Relaxed structures from a DFT study of an adlayer of chd on Ru(0001)

They can include metastable forms and reference structures, such as a clean host or a free molecule. Learned potentials proposed many of the starting structures, and made any amorphous part.

A slab (C30H40Ru64), relaxed in rev-vdW-DF2 with the first 32 atoms held:
134
Lattice="10.8425 0 0 -5.4212 9.3898 0 0 0 25" pbc="T T F"
Ru 0 1.565 6
Ru 2.711 1.565 6
Ru 5.421 1.565 6
Ru 8.132 1.565 6
Ru -1.355 3.912 6
Ru 1.355 3.912 6
Ru 4.066 3.912 6
Ru 6.777 3.912 6
Ru -2.711 6.26 6
Ru 0 6.26 6
Ru 2.711 6.26 6
Ru 5.421 6.26 6
Ru -4.066 8.607 6
Ru -1.355 8.607 6
Ru 1.355 8.607 6
Ru 4.066 8.607 6
Ru 1.355 0.783 8.138
Ru 4.066 0.783 8.138
Ru 6.777 0.783 8.138
Ru 9.487 0.783 8.138
Ru 0 3.13 8.138
Ru 2.711 3.13 8.138
Ru 5.421 3.13 8.138
Ru 8.132 3.13 8.138
Ru -1.355 5.477 8.138
Ru 1.355 5.477 8.138
Ru 4.066 5.477 8.138
Ru 6.777 5.477 8.138
Ru -2.711 7.825 8.138
Ru 0 7.825 8.138
Ru 2.711 7.825 8.138
Ru 5.421 7.825 8.138
Ru 2.727 1.58 10.242
Ru -1.333 3.93 10.225
Ru 2.709 6.25 10.239
Ru -4.04 8.6 10.244
Ru -0.014 1.587 10.294
Ru 5.397 1.572 10.255
Ru 8.156 1.577 10.261
Ru 1.352 3.896 10.285
Ru 4.065 3.908 10.287
Ru 6.79 3.894 10.259
Ru 0.002 6.244 10.276
Ru -2.706 6.27 10.256
Ru 5.438 6.268 10.257
Ru -1.373 8.603 10.289
Ru 1.353 8.603 10.265
Ru 4.075 8.588 10.251
Ru 9.473 0.704 12.326
Ru 1.337 0.782 12.282
Ru 6.79 0.828 12.288
Ru 8.145 3.068 12.321
Ru 6.797 5.424 12.334
Ru 1.373 5.492 12.346
Ru 4.075 5.519 12.328
Ru -0.022 7.837 12.327
Ru 2.692 7.848 12.295
Ru 5.422 7.75 12.319
Ru 4.111 0.748 12.387
Ru 2.739 3.05 12.392
Ru 5.412 3.192 12.359
Ru -1.305 5.427 12.352
Ru -2.726 7.816 12.438
Ru -0.01 3.054 12.566
H 1.119 0.839 14.077
H 6.534 1.824 14.061
H 7.015 4.912 14.094
C 7.232 2.729 14.195
C 6.328 3.933 14.177
H 3.972 6.258 14.226
C 4.501 7.288 14.172
H -0.229 8.165 14.218
C 3.415 8.323 14.22
H 3.926 9.373 14.161
C 0.912 1.983 14.28
H 2.088 3.824 14.319
H -0.339 3.855 14.32
C -0.505 4.994 14.281
C -0.933 9.084 14.257
C 0.833 5.662 14.418
H 0.716 6.765 14.411
C 2.191 2.723 14.475
C -2.301 8.523 14.53
H -3.029 9.346 14.516
H 6.148 0.689 15.217
H 6.174 6.585 15.34
H 5.922 8.329 15.333
C 5.09 0.501 15.408
H 10.134 1.102 15.447
H 4.605 1.479 15.424
C 5.626 4.206 15.447
H 4.775 4.888 15.422
H -1.464 6.407 15.449
C 5.404 7.363 15.387
H 8.277 1.394 15.513
C 7.958 2.442 15.503
H 8.866 3.041 15.527
H -2.383 4.926 15.458
C -1.36 5.321 15.497
C 2.695 8.345 15.515
C 0.151 1.761 15.599
H 1.687 8.737 15.552
C 1.512 5.34 15.703
C 2.851 2.559 15.759
H 2.601 5.406 15.772
H -0.225 2.734 15.927
H 3.764 3.127 15.908
C -2.433 7.975 15.917
H -3.259 7.311 16.155
C 6.011 3.674 16.622
C 3.26 7.881 16.645
H 1.163 0.128 16.668
C 1.011 1.218 16.748
C 4.625 7.276 16.714
C 2.329 1.905 16.817
C 7.145 2.72 16.787
C -0.693 4.993 16.846
C 0.804 5.058 16.81
C -0.463 9.239 16.797
C -1.658 8.367 16.943
H 4.522 6.22 17.035
H 0.435 8.632 17.031
H 6.755 1.775 17.204
H -1.007 4.001 17.225
H 5.434 3.914 17.523
H 5.212 7.755 17.521
H 4.941 0.643 17.565
H 7.827 3.101 17.571
H -1.075 5.709 17.601
H 2.671 7.882 17.569
H 0.45 1.363 17.691
H 1.335 4.854 17.747
H 2.869 1.905 17.768
H -1.883 7.99 17.948
